Relaxed structures from a DFT study of N on O's site next to a vacancy of O in InGaZnO4 (P2/m)

They can include metastable forms and reference structures, such as a clean host or a free molecule. Learned potentials proposed many of the starting structures, and made any amorphous part.

A periodic cell (Ga24In24NO94Zn24, charge -1), relaxed in HSE06:
167
Lattice="-6.6269 -7.6318 8.5523 -6.6422 7.5823 -8.6074 -3.3892 -9.5682 -8.6349" pbc="T T T"
O -9.957 -1.95 -14.93
Ga -8.347 -2.934 -14.736
O -13.315 -5.822 -12.81
O -8.363 -2.923 -12.785
O -10.009 -0.065 -12.794
O -10.004 -5.778 -12.671
O -6.73 -5.78 -12.72
O -11.653 -2.923 -12.682
O -8.312 2.815 -12.665
In -11.68 -4.845 -11.685
In -8.363 -4.83 -11.657
In -10.01 -1.971 -11.682
In -6.69 -1.962 -11.671
In -8.34 0.897 -11.669
O -11.7 -6.765 -10.678
O -8.367 -1.021 -10.67
O -10.014 -3.874 -10.55
O -6.724 -3.861 -10.644
O -8.385 -6.744 -10.53
Zn -11.681 -6.763 -8.694
Zn -5.035 -6.728 -8.692
Zn -6.69 -3.857 -8.67
Zn -8.339 -0.993 -8.689
Ga -6.728 -9.603 -8.61
Ga -8.386 -6.764 -8.594
Ga -10.026 -3.881 -8.613
Ga -5.015 -0.977 -8.589
Ga -6.667 1.865 -8.594
O -13.408 -7.753 -8.464
O -6.756 -7.716 -8.419
O -8.414 -4.866 -8.395
O -10.058 -1.993 -8.413
O -6.705 3.744 -8.413
O -9.984 -7.706 -8.311
O -11.626 -4.813 -8.324
O -4.976 -4.784 -8.299
O -6.622 -1.906 -8.285
O -8.275 0.946 -8.303
O -13.366 -9.656 -6.492
O -6.745 -9.606 -6.457
O -15.016 -6.782 -6.477
O -8.412 -6.788 -6.47
O -10.051 -3.897 -6.468
O -11.696 -1.036 -6.48
O -5.031 -0.971 -6.454
O -10.008 -9.624 -6.356
O -11.611 -6.715 -6.379
O -3.397 -3.862 -6.444
O -13.254 -3.841 -6.369
O -6.607 -3.814 -6.352
O -6.684 1.85 -6.444
O -8.321 4.686 -6.431
O -4.965 -6.681 -6.347
O -8.26 -0.948 -6.342
O -9.903 1.896 -6.35
O -4.9 4.766 -6.311
Ga -8.354 -10.534 -6.163
Ga -10.018 -7.733 -6.166
Ga -11.65 -4.829 -6.177
Ga -4.992 -4.796 -6.16
Ga -6.632 -1.914 -6.172
Zn -11.744 -10.828 -6.116
Zn -5.035 -10.526 -6.066
Zn -13.317 -7.725 -6.092
Zn -6.684 -7.674 -6.066
Ga -3.348 -7.652 -6.135
Zn -8.337 -4.833 -6.111
Zn -9.985 -1.949 -6.104
Ga -8.288 0.937 -6.149
Zn -3.344 -1.924 -6.046
Zn -4.944 0.988 -6.039
Zn -6.598 3.785 -6.027
O -10.033 -13.36 -4.182
O -8.349 -10.497 -4.206
O -10.007 -7.68 -4.223
O -11.657 -4.833 -4.234
O -4.992 -4.807 -4.219
O -13.294 -1.967 -4.222
O -6.638 -1.927 -4.238
O -8.299 0.933 -4.203
O -11.655 -10.538 -4.113
O -13.29 -7.673 -4.105
O -6.654 -7.65 -4.083
O -8.309 -4.815 -4.133
O -9.972 -1.931 -4.124
O -3.316 -1.916 -4.061
O -11.57 0.902 -4.073
O -4.97 0.941 -4.048
In -8.362 -12.437 -3.177
In -9.991 -3.865 -3.153
In -6.643 -3.853 -3.163
In -8.307 -0.975 -3.157
In -11.678 -12.45 -3.104
In -10.008 -9.583 -3.111
In -6.689 -9.567 -3.078
In -11.644 -6.725 -3.087
In -8.332 -6.71 -3.088
In -5.017 -6.699 -3.064
In -13.297 -3.867 -3.098
In -3.341 -3.83 -3.058
In -11.624 -1.006 -3.077
In -4.992 -0.979 -3.058
In -1.679 -0.965 -3.045
In -9.955 1.859 -3.046
In -6.639 1.87 -3.039
In -3.33 1.889 -3.019
O -11.669 -14.374 -2.118
O -6.725 -11.496 -2.103
O -8.366 -8.621 -2.09
O -9.998 -5.755 -2.094
O -3.37 -5.748 -2.062
O -11.64 -2.93 -2.103
O -8.303 -2.887 -2.107
O -5.027 -2.904 -2.098
O -6.684 -0.066 -2.061
O -8.374 -14.33 -2.012
O -9.997 -11.494 -1.997
O -11.651 -8.625 -1.98
O -5.017 -8.603 -1.952
O -13.298 -5.773 -1.99
O -6.668 -5.726 -1.989
O -9.933 -0.063 -1.955
O -1.676 -2.868 -1.931
O -3.335 -0.025 -1.918
Ga -8.26 -2.925 -0.235
Ga -8.367 -14.351 -0.071
Ga -10.003 -11.488 -0.059
Zn -6.691 -11.472 -0.12
Zn -8.327 -8.59 -0.101
Zn -9.943 -5.699 -0.074
Zn -3.361 -5.714 -0.066
Zn -11.598 -2.909 -0.09
Zn -5.066 -2.92 -0.08
Zn -6.657 -0.085 -0.057
Ga -5.039 -8.59 -0.005
Ga -6.68 -5.671 -0.017
Ga -1.684 -2.875 0.021
Ga -9.965 -0.075 -0.001
O -10.043 -9.608 0.148
O -11.67 -6.722 0.143
O -8.401 -12.474 0.164
O -5.083 -6.709 0.184
O -8.374 -1.092 0.225
O -1.716 -0.991 0.218
O -9.956 -15.271 0.267
O -6.63 -9.538 0.274
O -8.253 -6.664 0.292
O -3.292 -3.773 0.313
O -9.852 -3.748 0.251
O -11.581 -0.967 0.266
O -4.927 -0.962 0.321
N -6.747 -3.815 0.373
O -8.263 -8.566 2.238
O -9.872 -5.624 2.239
O -6.69 -5.809 2.29
Ga -6.653 -9.538 2.443
Zn -6.724 -3.793 2.411
O -4.874 -2.824 2.388
Zn -8.324 -12.426 2.504
Ga -8.305 -6.669 2.451
Zn -4.981 -6.679 2.541
Ga -3.293 -3.801 2.478
Ga -9.747 -3.661 2.483
O -8.344 -6.713 4.407
In -6.641 -5.728 5.436
O -6.66 -7.637 6.496
Zn -6.633 -7.631 8.48

A periodic cell (Ga24In24NO94Zn24, charge +2, net moment 1 μB), relaxed in HSE06:
167
Lattice="-6.6269 -7.6318 8.5523 -6.6422 7.5823 -8.6074 -3.3892 -9.5682 -8.6349" pbc="T T T"
O -9.967 -1.825 -14.998
Ga -8.376 -2.868 -14.76
O -6.718 -5.779 -12.79
O -8.399 -2.876 -12.803
O -10.038 -5.775 -12.69
O -11.648 -2.891 -12.674
O -10.009 -0.064 -12.624
O -8.331 2.775 -12.606
In -11.709 -4.838 -11.705
In -8.39 -4.811 -11.713
In -6.711 -1.942 -11.657
In -10.023 -1.995 -11.559
In -8.325 0.911 -11.507
O -11.747 -6.769 -10.718
O -6.742 -3.875 -10.687
O -8.389 -6.711 -10.568
O -10.032 -3.905 -10.55
O -8.359 -1.035 -10.61
Ga -13.377 -9.583 -8.653
Zn -11.658 -6.728 -8.724
Zn -6.691 -3.861 -8.699
Ga -6.695 -9.579 -8.622
Ga -8.346 -6.721 -8.625
Zn -4.948 -6.715 -8.65
Ga -10.023 -3.887 -8.6
Zn -8.334 -1.016 -8.624
Ga -5.027 -0.999 -8.585
O -13.395 -7.679 -8.488
O -6.685 -7.661 -8.513
Ga -6.668 1.876 -8.543
O -8.4 -4.843 -8.402
O -10.066 -2.004 -8.43
O -9.953 -7.64 -8.326
Ga -14.963 -6.712 -8.325
O -11.622 -4.805 -8.327
O -4.983 -4.783 -8.338
O -6.616 -1.939 -8.279
O -8.278 0.941 -8.285
O -6.732 3.769 -8.344
O -13.397 -9.578 -6.503
O -6.732 -9.568 -6.497
O -8.353 -6.762 -6.481
O -10.046 -3.901 -6.462
O -3.389 -3.891 -6.459
O -11.685 -1.058 -6.472
O -9.961 -9.537 -6.382
O -15.083 -6.797 -6.414
O -11.606 -6.7 -6.365
O -4.864 -6.714 -6.433
O -13.259 -3.874 -6.363
O -8.263 -0.974 -6.358
O -5.047 -1.011 -6.434
O -6.693 1.856 -6.438
O -8.382 4.733 -6.352
O -6.588 -3.837 -6.324
O -9.893 1.914 -6.333
O -4.939 4.816 -6.292
Ga -8.342 -10.495 -6.191
Ga -9.979 -7.66 -6.184
Ga -6.641 -1.944 -6.151
Ga -8.283 0.914 -6.152
Zn -11.685 -10.516 -6.116
Zn -5.019 -10.473 -6.075
Zn -6.653 -7.655 -6.065
Ga -11.64 -4.821 -6.142
Zn -8.327 -4.811 -6.097
Ga -4.983 -4.8 -6.14
Zn -9.974 -1.97 -6.054
Zn -3.354 -1.94 -6.052
Zn -13.275 -7.693 -6.003
Zn -4.996 0.923 -6.035
Zn -6.659 3.804 -6.048
Ga -3.364 -7.653 -5.837
O -13.307 -2.019 -4.253
O -8.358 -10.474 -4.236
O -10.007 -7.655 -4.234
O -11.646 -4.831 -4.2
O -4.995 -4.847 -4.206
O -6.664 -1.943 -4.205
O -8.271 0.88 -4.213
O -10.05 -13.361 -4.071
O -6.824 -13.439 -4.141
O -11.663 -10.492 -4.122
O -13.319 -7.639 -4.055
O -6.623 -7.634 -4.093
O -8.316 -4.795 -4.108
O -9.934 -1.962 -4.073
O -3.358 -1.963 -4.061
O -11.486 0.865 -4.123
O -4.993 0.931 -4.051
In -8.417 -12.354 -3.157
In -11.708 -12.393 -3.148
In -6.69 -9.55 -3.082
In -10.015 -9.538 -3.105
In -11.645 -6.711 -3.062
In -8.345 -6.714 -3.144
In -13.297 -3.875 -3.09
In -9.974 -3.873 -3.066
In -6.666 -3.841 -3.146
In -11.621 -1.052 -3.11
In -8.3 -1.018 -3.051
In -5.011 -0.991 -3.058
In -1.724 -1.029 -3.067
In -9.891 1.783 -3.136
In -6.65 1.872 -3.059
In -5.03 -6.696 -2.993
In -3.365 -3.852 -3.026
In -3.391 1.88 -3.023
O -6.755 -11.501 -2.115
O -8.355 -8.599 -2.089
O -9.978 -5.786 -2.07
O -11.651 -2.936 -2.08
O -5.056 -2.922 -2.061
O -6.676 -0.046 -2.054
O -10.016 -11.461 -2.002
O -11.656 -8.621 -1.979
O -6.688 -5.732 -1.999
O -3.402 -5.737 -1.984
O -9.959 -0.039 -1.959
O -5.054 -8.592 -1.899
O -13.282 -5.749 -1.934
O -8.29 -2.919 -1.94
O -1.698 -2.894 -1.918
O -3.353 -0.037 -1.922
O -9.152 -14.647 -1.801
N -9.801 -15.087 -0.512
Ga -9.997 -11.494 -0.056
Zn -6.665 -11.462 -0.118
Zn -8.335 -8.6 -0.1
Zn -9.979 -5.744 -0.084
Ga -6.677 -5.732 -0.135
Zn -11.645 -2.868 -0.096
Zn -5.003 -2.869 -0.085
Zn -6.641 -0.019 -0.071
Ga -5.041 -8.611 0.039
Zn -3.343 -5.696 -0.008
Ga -8.332 -2.888 -0.002
Ga -1.684 -2.836 0.015
O -8.364 -12.45 0.131
O -10.041 -9.611 0.157
O -11.687 -6.75 0.167
O -8.375 -1.003 0.192
O -1.665 -0.952 0.206
O -6.645 -9.538 0.306
O -5.114 -6.689 0.26
O -6.714 -3.907 0.272
O -9.937 -3.8 0.296
O -11.6 -0.923 0.275
O -4.921 -0.939 0.328
O -8.216 -6.635 0.356
O -3.289 -3.748 0.353
O -8.273 -8.573 2.246
O -9.927 -5.696 2.222
O -8.358 -2.888 2.155
O -4.937 -2.819 2.328
Ga -6.659 -9.562 2.433
Ga -8.332 -6.691 2.417
Ga -9.961 -3.813 2.427
Zn -4.964 -6.693 2.472
Zn -6.658 -3.812 2.513
Ga -3.329 -3.788 2.483
Zn -8.325 -12.369 2.605
O -6.714 -5.785 2.557
O -8.466 -6.737 4.401
In -6.668 -5.875 5.091
O -6.692 -7.721 6.337
Zn -6.597 -7.525 8.304

A periodic cell (Ga24In24NO94Zn24, charge +3), relaxed in HSE06:
167
Lattice="-6.6269 -7.6318 8.5523 -6.6422 7.5823 -8.6074 -3.3892 -9.5682 -8.6349" pbc="T T T"
O -9.904 -1.99 -15.045
Ga -8.396 -2.923 -14.514
O -6.703 -5.697 -12.848
O -10.006 -0.117 -12.823
O -9.992 -5.714 -12.67
O -8.36 -2.884 -12.682
O -11.669 -2.835 -12.73
O -8.322 2.762 -12.689
In -11.691 -4.737 -11.749
In -8.357 0.865 -11.693
In -8.343 -4.786 -11.636
In -10.043 -1.945 -11.606
In -6.686 -1.938 -11.534
O -11.819 -6.633 -10.756
O -8.243 -6.644 -10.617
O -6.706 -3.858 -10.608
O -8.386 -1.003 -10.624
O -10.032 -3.845 -10.53
O -6.739 1.826 -10.493
O -9.96 -7.71 -8.952
Zn -11.692 -6.77 -8.753
Ga -8.38 -6.753 -8.67
Zn -5.056 -6.728 -8.712
Zn -13.32 -3.898 -8.689
Zn -8.362 -0.983 -8.672
Ga -10.034 -3.882 -8.592
Zn -6.706 -3.852 -8.627
Zn -10.033 -9.577 -8.453
O -13.407 -7.756 -8.498
Ga -5.048 -0.963 -8.479
Ga -6.699 1.865 -8.545
Ga -13.364 -9.601 -8.395
O -6.771 -7.714 -8.421
O -8.424 -4.87 -8.383
O -6.717 3.745 -8.361
O -11.615 -4.843 -8.289
O -10.055 -1.983 -8.349
O -5.014 -4.8 -8.248
O -6.678 -1.89 -8.186
O -8.308 0.927 -8.162
O -6.873 -9.658 -6.563
O -8.516 -6.846 -6.563
O -13.428 -9.688 -6.476
O -15.012 -6.812 -6.49
O -9.954 -9.53 -6.394
O -11.565 -6.793 -6.438
O -13.253 -3.869 -6.371
O -10.057 -3.902 -6.43
O -3.409 -3.888 -6.434
O -11.716 -1.009 -6.437
O -5.039 -0.964 -6.389
O -6.688 1.865 -6.359
O -8.351 4.724 -6.437
O -4.933 4.872 -6.401
O -4.991 -6.728 -6.333
O -6.624 -3.819 -6.286
Ga -3.358 -7.668 -6.168
Ga -11.648 -4.859 -6.187
Zn -5.074 -10.491 -6.129
Zn -6.732 -7.699 -6.114
Zn -8.35 -4.86 -6.119
Ga -5.015 -4.833 -6.149
Zn -10.035 -1.961 -6.095
Ga -6.619 -1.936 -6.12
Ga -8.288 0.953 -6.081
O -9.911 1.923 -6.135
Zn -13.323 -7.668 -6.036
Zn -3.341 -1.941 -6.038
O -8.261 -0.963 -6.044
Zn -6.645 3.814 -6.034
Zn -11.672 -10.529 -5.9
Ga -8.369 -10.518 -5.932
Ga -10.017 -7.679 -5.911
Zn -5.029 0.946 -5.878
O -6.764 -13.225 -4.278
O -11.676 -4.92 -4.244
O -5.005 -4.847 -4.213
O -13.325 -2.02 -4.231
O -9.985 -13.341 -4.128
O -8.407 -10.486 -4.095
O -13.272 -7.712 -4.079
O -10.025 -7.718 -4.078
O -6.707 -7.677 -4.11
O -8.319 -4.88 -4.14
O -3.308 -1.963 -4.06
O -10.1 -1.938 -4.058
O -6.517 -1.932 -4.122
O -8.246 0.941 -4.065
O -11.629 -10.476 -3.998
O -11.497 0.812 -3.954
O -5.17 0.84 -3.798
In -8.309 -1.126 -3.457
In -9.94 2.027 -3.281
In -10.013 -3.935 -3.154
In -11.674 -12.444 -3.086
In -5.025 -6.73 -3.119
In -13.337 -3.934 -3.115
In -6.65 -3.924 -3.118
In -3.332 -3.892 -3.078
In -3.309 1.918 -3.113
In -8.38 -12.411 -3.011
In -6.689 -9.532 -3.012
In -11.687 -6.729 -2.979
In -8.326 -6.719 -3.015
In -11.765 -1.108 -3.012
In -10.021 -9.572 -2.868
In -4.853 -1.072 -2.905
In -6.671 2.024 -2.854
O -11.686 -14.354 -2.142
O -6.708 -11.449 -2.068
O -10.014 -5.787 -2.057
O -3.377 -5.801 -2.076
O -11.688 -3.044 -2.123
O -8.327 -3.008 -2.122
O -5.006 -3.009 -2.072
O -8.337 -14.353 -2.025
O -8.346 -8.607 -1.991
O -3.211 0.039 -2.01
O -10.028 -11.505 -1.91
O -11.691 -8.616 -1.87
O -5.028 -8.58 -1.914
O -6.653 -5.788 -1.949
O -1.696 -2.895 -1.929
O -8.388 -0.2 -1.599
O -11.46 -0.887 -0.362
N -8.353 -0.877 -0.275
O -5.001 -0.884 -0.294
Ga -8.331 -2.86 -0.213
Ga -8.368 -14.36 -0.077
Zn -10.006 -5.734 -0.073
Zn -3.351 -5.744 -0.115
Zn -11.619 -2.88 -0.135
Zn -5.019 -2.866 -0.077
Ga -3.355 -0.016 -0.069
Ga -10.027 -11.505 0.034
Zn -8.336 -8.597 -0.005
Ga -5.036 -8.579 0.036
Ga -6.669 -5.728 -0.005
Ga -1.691 -2.874 0.004
O -9.968 -15.267 0.246
O -8.402 -12.488 0.158
O -10.073 -9.607 0.193
O -11.717 -6.716 0.185
O -5.057 -6.695 0.242
O -6.753 -3.85 0.162
O -1.741 -0.981 0.217
O -6.617 -9.538 0.317
O -8.28 -6.629 0.349
O -9.898 -3.789 0.287
O -3.299 -3.82 0.355
O -8.347 -2.758 2.076
O -8.262 -8.558 2.245
O -6.674 -5.717 2.197
O -4.961 -2.725 2.161
O -9.961 -5.676 2.318
Ga -6.657 -9.56 2.432
Ga -8.3 -6.648 2.423
Ga -9.924 -3.762 2.384
Ga -3.33 -3.754 2.415
Zn -8.324 -12.445 2.484
Zn -6.679 -3.765 2.503
Zn -4.992 -6.672 2.584
O -8.305 -6.666 4.346
In -8.301 -8.613 5.433
In -6.631 -5.719 5.485
O -6.734 -7.628 6.46
Zn -6.626 -7.633 8.451

A periodic cell (Ga24In24NO94Zn24, charge +1), relaxed in HSE06:
167
Lattice="-6.6269 -7.6318 8.5523 -6.6422 7.5823 -8.6074 -3.3892 -9.5682 -8.6349" pbc="T T T"
O -9.999 -1.944 -14.97
Ga -8.374 -2.905 -14.771
O -6.734 -5.778 -12.811
O -8.407 -2.906 -12.811
O -10.017 -0.067 -12.815
O -10.018 -5.72 -12.675
O -8.294 2.801 -12.676
In -11.711 -4.776 -11.728
In -8.344 -4.758 -11.713
In -10.02 -1.957 -11.692
In -8.337 0.882 -11.696
O -11.791 -6.672 -10.716
O -6.681 -3.82 -10.725
O -8.345 -1.028 -10.705
O -8.246 -6.606 -10.614
O -10.026 -3.847 -10.559
O -6.706 1.858 -10.507
O -9.94 -7.726 -8.952
Zn -6.697 -3.823 -8.756
Zn -11.676 -6.774 -8.713
Ga -8.371 -6.735 -8.678
Zn -5.053 -6.69 -8.718
Zn -13.318 -3.904 -8.674
Zn -8.322 -0.999 -8.744
Zn -9.964 1.835 -8.698
Ga -15.009 -6.78 -8.63
Ga -10.013 -3.882 -8.625
Ga -5.064 -0.995 -8.556
Ga -6.685 1.847 -8.563
Zn -10.058 -9.612 -8.498
O -13.398 -7.758 -8.443
O -6.761 -7.702 -8.434
O -8.386 -4.843 -8.413
O -10.028 -1.985 -8.385
O -6.72 3.723 -8.355
O -11.601 -4.83 -8.308
O -5.039 -4.759 -8.242
O -6.66 -1.916 -8.207
O -8.273 0.907 -8.218
O -6.848 -9.646 -6.571
O -8.485 -6.793 -6.567
O -15.036 -6.777 -6.496
O -10.031 -3.914 -6.468
O -11.691 -1.03 -6.473
O -9.831 -9.48 -6.406
O -11.525 -6.763 -6.445
O -13.236 -3.866 -6.379
O -3.413 -3.874 -6.423
O -5.053 -0.986 -6.35
O -6.671 1.839 -6.351
O -8.351 4.714 -6.418
O -13.424 -9.609 -6.344
O -5.009 -6.682 -6.327
O -4.935 4.777 -6.321
Zn -11.703 -10.566 -6.241
Ga -3.381 -7.644 -6.156
Ga -11.622 -4.849 -6.181
O -6.625 -3.776 -6.191
O -9.865 1.895 -6.218
Zn -5.074 -10.497 -6.101
Zn -13.317 -7.693 -6.124
Zn -6.726 -7.683 -6.108
Zn -8.328 -4.827 -6.095
Ga -5.026 -4.794 -6.129
Zn -9.988 -1.969 -6.132
Ga -6.639 -1.908 -6.059
O -8.252 -0.951 -6.135
Ga -8.262 0.928 -6.061
Zn -3.349 -1.936 -6.016
Zn -6.643 3.796 -6.036
Ga -8.344 -10.514 -5.926
Ga -9.982 -7.673 -5.934
Zn -5.03 0.905 -5.842
O -6.749 -13.33 -4.23
O -11.575 -10.488 -4.173
O -11.652 -4.878 -4.232
O -5.004 -4.818 -4.186
O -13.281 -1.993 -4.233
O -9.936 -13.364 -4.11
O -8.362 -10.513 -4.09
O -5.061 -10.447 -4.1
O -9.998 -7.684 -4.095
O -6.7 -7.668 -4.101
O -13.26 -7.626 -4.125
O -8.31 -4.845 -4.096
O -10.042 -2.008 -4.142
O -11.599 0.91 -4.092
O -3.288 -1.938 -4.03
O -6.605 -1.832 -4.008
O -8.185 0.906 -4.023
O -5.132 0.846 -3.767
In -11.662 -12.426 -3.215
In -13.307 -9.58 -3.242
In -8.432 -1.069 -3.215
In -5.02 -6.707 -3.096
In -13.293 -3.889 -3.093
In -10.004 -3.905 -3.112
In -6.663 -3.868 -3.087
In -3.314 -3.881 -3.068
In -11.646 -1.018 -3.09
In -9.968 1.878 -3.107
In -3.29 1.918 -3.066
In -8.359 -12.445 -2.992
In -10.032 -9.59 -2.963
In -6.684 -9.536 -2.995
In -11.675 -6.725 -3
In -8.32 -6.711 -3.005
In -4.838 -1.061 -2.858
In -6.637 2.063 -2.885
O -11.668 -14.316 -2.145
O -10.014 -5.774 -2.051
O -3.354 -5.788 -2.065
O -4.99 -3.014 -2.06
O -11.656 -2.945 -2.083
O -8.35 -14.361 -1.966
O -6.708 -11.466 -2.05
O -8.365 -8.62 -2.015
O -8.337 -2.909 -2.032
O -9.951 -0.06 -2.036
O -3.158 0.05 -1.99
O -10.037 -11.499 -1.938
O -11.7 -8.644 -1.949
O -5.007 -8.584 -1.934
O -6.657 -5.767 -1.938
O -1.67 -2.886 -1.921
O -4.979 -0.88 -0.345
Zn -10.005 -5.76 -0.061
Zn -11.61 -2.901 -0.087
Zn -5.007 -2.867 -0.059
Ga -8.318 -2.85 -0.063
Ga -9.913 -0.075 -0.078
Ga -3.341 -0.011 -0.05
Ga -10.04 -11.495 0.005
Zn -8.343 -8.613 -0.029
Ga -5.016 -8.591 0.014
Ga -6.67 -5.737 0.016
Ga -1.687 -2.883 0.018
O -8.416 -12.468 0.16
O -10.085 -9.603 0.189
O -11.716 -6.758 0.154
O -5.042 -6.706 0.218
O -6.725 -3.861 0.178
N -8.31 -0.996 0.235
O -1.742 -0.999 0.216
O -9.989 -15.253 0.259
O -6.614 -9.534 0.294
O -8.284 -6.658 0.329
O -9.894 -3.83 0.317
O -11.549 -0.945 0.278
O -3.29 -3.818 0.353
O -6.681 -5.754 2.142
O -8.254 -8.58 2.246
O -4.923 -2.735 2.181
O -9.968 -5.758 2.325
O -8.34 -2.967 2.275
Ga -6.635 -9.558 2.432
Ga -8.294 -6.678 2.436
Ga -9.95 -3.845 2.432
Zn -8.324 -12.425 2.5
Zn -4.974 -6.674 2.533
Zn -6.626 -3.816 2.537
Ga -3.308 -3.787 2.468
O -8.278 -6.679 4.366
In -8.243 -8.605 5.47
In -6.623 -5.722 5.514
O -6.638 -7.647 6.513
Zn -6.634 -7.632 8.502

A periodic cell (Ga24In24NO94Zn24, charge +2, net moment 1 μB), relaxed in HSE06:
167
Lattice="-6.6269 -7.6318 8.5523 -6.6422 7.5823 -8.6074 -3.3892 -9.5682 -8.6349" pbc="T T T"
O -10.041 -2.069 -14.957
Ga -8.37 -2.967 -14.728
O -9.959 -0.052 -12.89
O -13.329 -5.797 -12.835
O -6.693 -5.789 -12.776
O -8.369 -2.929 -12.798
O -8.303 2.773 -12.772
O -10.014 -5.784 -12.672
O -11.66 -2.927 -12.662
In -11.679 -4.85 -11.663
In -8.356 -4.843 -11.673
In -10.003 -1.997 -11.653
In -6.69 -1.971 -11.681
In -8.32 0.9 -11.676
O -11.73 -6.774 -10.67
O -6.713 -3.884 -10.668
O -8.357 -1.011 -10.71
O -8.358 -6.739 -10.56
O -10.007 -3.89 -10.556
Ga -14.928 -6.713 -8.812
Zn -5.076 -6.753 -8.651
Zn -11.642 -6.722 -8.702
Zn -6.69 -3.863 -8.681
Zn -13.285 -3.85 -8.706
Zn -8.331 -1.002 -8.701
Ga -13.368 -9.62 -8.617
Ga -8.373 -6.74 -8.625
Ga -9.999 -3.867 -8.611
Ga -11.647 -1.009 -8.631
Ga -5.042 -0.992 -8.613
Ga -6.681 1.851 -8.615
O -10.044 -1.987 -8.458
O -6.775 -7.742 -8.429
O -8.402 -4.861 -8.419
O -6.722 3.726 -8.426
O -9.966 -7.673 -8.318
O -11.604 -4.792 -8.302
O -4.97 -4.816 -8.288
O -6.63 -1.924 -8.319
O -8.281 0.935 -8.328
O -13.426 -7.678 -8.229
O -13.382 -9.686 -6.476
O -6.752 -9.627 -6.463
O -8.392 -6.734 -6.468
O -10.015 -3.854 -6.466
O -11.656 -1.013 -6.478
O -5.066 -0.993 -6.453
O -6.701 1.837 -6.452
O -8.35 4.65 -6.455
O -9.96 -9.559 -6.36
O -11.541 -6.668 -6.363
O -5.082 -6.687 -6.369
O -13.193 -3.767 -6.365
O -6.622 -3.803 -6.361
O -3.449 -3.831 -6.449
O -8.261 -0.956 -6.354
O -9.905 1.877 -6.325
O -4.93 4.736 -6.302
Ga -8.355 -10.545 -6.174
Ga -9.955 -7.68 -6.156
Ga -11.6 -4.78 -6.16
Zn -11.644 -10.594 -6.078
Zn -13.075 -7.821 -6.109
Ga -3.607 -7.808 -6.085
Zn -8.328 -4.798 -6.069
Ga -5.039 -4.787 -6.142
Ga -6.656 -1.923 -6.14
Zn -3.367 -1.872 -6.052
Ga -8.291 0.916 -6.144
Zn -5.114 -10.615 -6.026
Zn -6.765 -7.708 -6.045
Zn -9.965 -1.929 -6.04
Zn -5.001 0.935 -6.036
Zn -6.648 3.754 -6.023
O -8.352 -10.516 -4.221
O -13.318 -7.66 -4.205
O -9.997 -7.68 -4.22
O -11.642 -4.804 -4.228
O -5.014 -4.814 -4.217
O -13.288 -1.932 -4.201
O -6.665 -1.94 -4.2
O -8.293 0.906 -4.192
O -10.009 -13.383 -4.11
O -11.63 -10.542 -4.093
O -6.651 -7.657 -4.075
O -8.308 -4.787 -4.088
O -9.956 -1.908 -4.054
O -3.308 -1.92 -4.075
O -11.604 0.907 -4.078
O -4.967 0.939 -4.053
In -8.345 -12.416 -3.179
In -11.663 -12.46 -3.078
In -9.998 -9.58 -3.084
In -6.687 -9.567 -3.06
In -11.642 -6.715 -3.122
In -8.335 -6.704 -3.085
In -5.029 -6.687 -3.063
In -13.286 -3.863 -3.122
In -9.975 -3.843 -3.077
In -6.67 -3.838 -3.084
In -3.349 -3.838 -3.104
In -8.307 -0.985 -3.052
In -4.997 -0.985 -3.081
In -9.934 1.859 -3.143
In -11.626 -0.985 -3.038
In -1.678 -0.967 -3.03
In -6.637 1.868 -3.044
In -3.322 1.876 -3.034
O -11.659 -14.396 -2.067
O -6.733 -11.503 -2.069
O -8.361 -8.625 -2.091
O -10.01 -5.768 -2.104
O -3.355 -5.757 -2.117
O -11.658 -2.91 -2.086
O -5.014 -2.91 -2.093
O -6.664 -0.05 -2.06
O -8.331 -14.322 -2.032
O -11.672 -8.618 -2.018
O -4.986 -8.585 -1.984
O -13.304 -5.776 -2.031
O -6.668 -5.741 -1.967
O -8.312 -2.887 -1.953
O -1.682 -2.908 -1.971
O -9.958 -11.517 -1.946
O -9.968 0.02 -1.905
O -3.335 -0.034 -1.94
Zn -8.329 -8.6 -0.106
Zn -9.983 -5.754 -0.116
Zn -3.341 -5.741 -0.114
Zn -11.633 -2.916 -0.099
Zn -5.001 -2.897 -0.111
Zn -6.646 -0.04 -0.08
Ga -10.016 -11.487 -0.023
Ga -6.675 -5.751 -0.023
Ga -8.328 -2.905 -0.011
Ga -1.695 -2.908 -0.013
Ga -3.357 -0.053 -0.003
Zn -0.052 -0.031 -0.012
O -10.053 -9.602 0.144
O -11.7 -6.746 0.126
O -5.056 -6.712 0.158
O -6.712 -3.873 0.19
O -8.368 -1.018 0.202
O -1.75 -1.027 0.179
O -6.609 -9.502 0.26
O -8.274 -6.665 0.284
O -9.927 -3.821 0.284
O -3.3 -3.814 0.296
O -11.593 -0.954 0.309
O -4.949 -0.971 0.32
O -8.36 -12.509 0.369
N -9.771 -15.173 0.604
O -8.343 -2.934 2.146
O -8.248 -8.565 2.232
O -6.687 -5.776 2.153
O -9.908 -5.724 2.246
O -4.918 -2.855 2.297
Ga -8.295 -6.683 2.436
Zn -8.309 -12.122 2.489
Ga -6.612 -9.473 2.464
Zn -4.977 -6.672 2.533
Ga -9.938 -3.852 2.459
Zn -6.636 -3.842 2.524
Ga -3.311 -3.832 2.452
O -8.303 -6.701 4.392
In -6.646 -5.741 5.468
O -6.665 -7.606 6.57
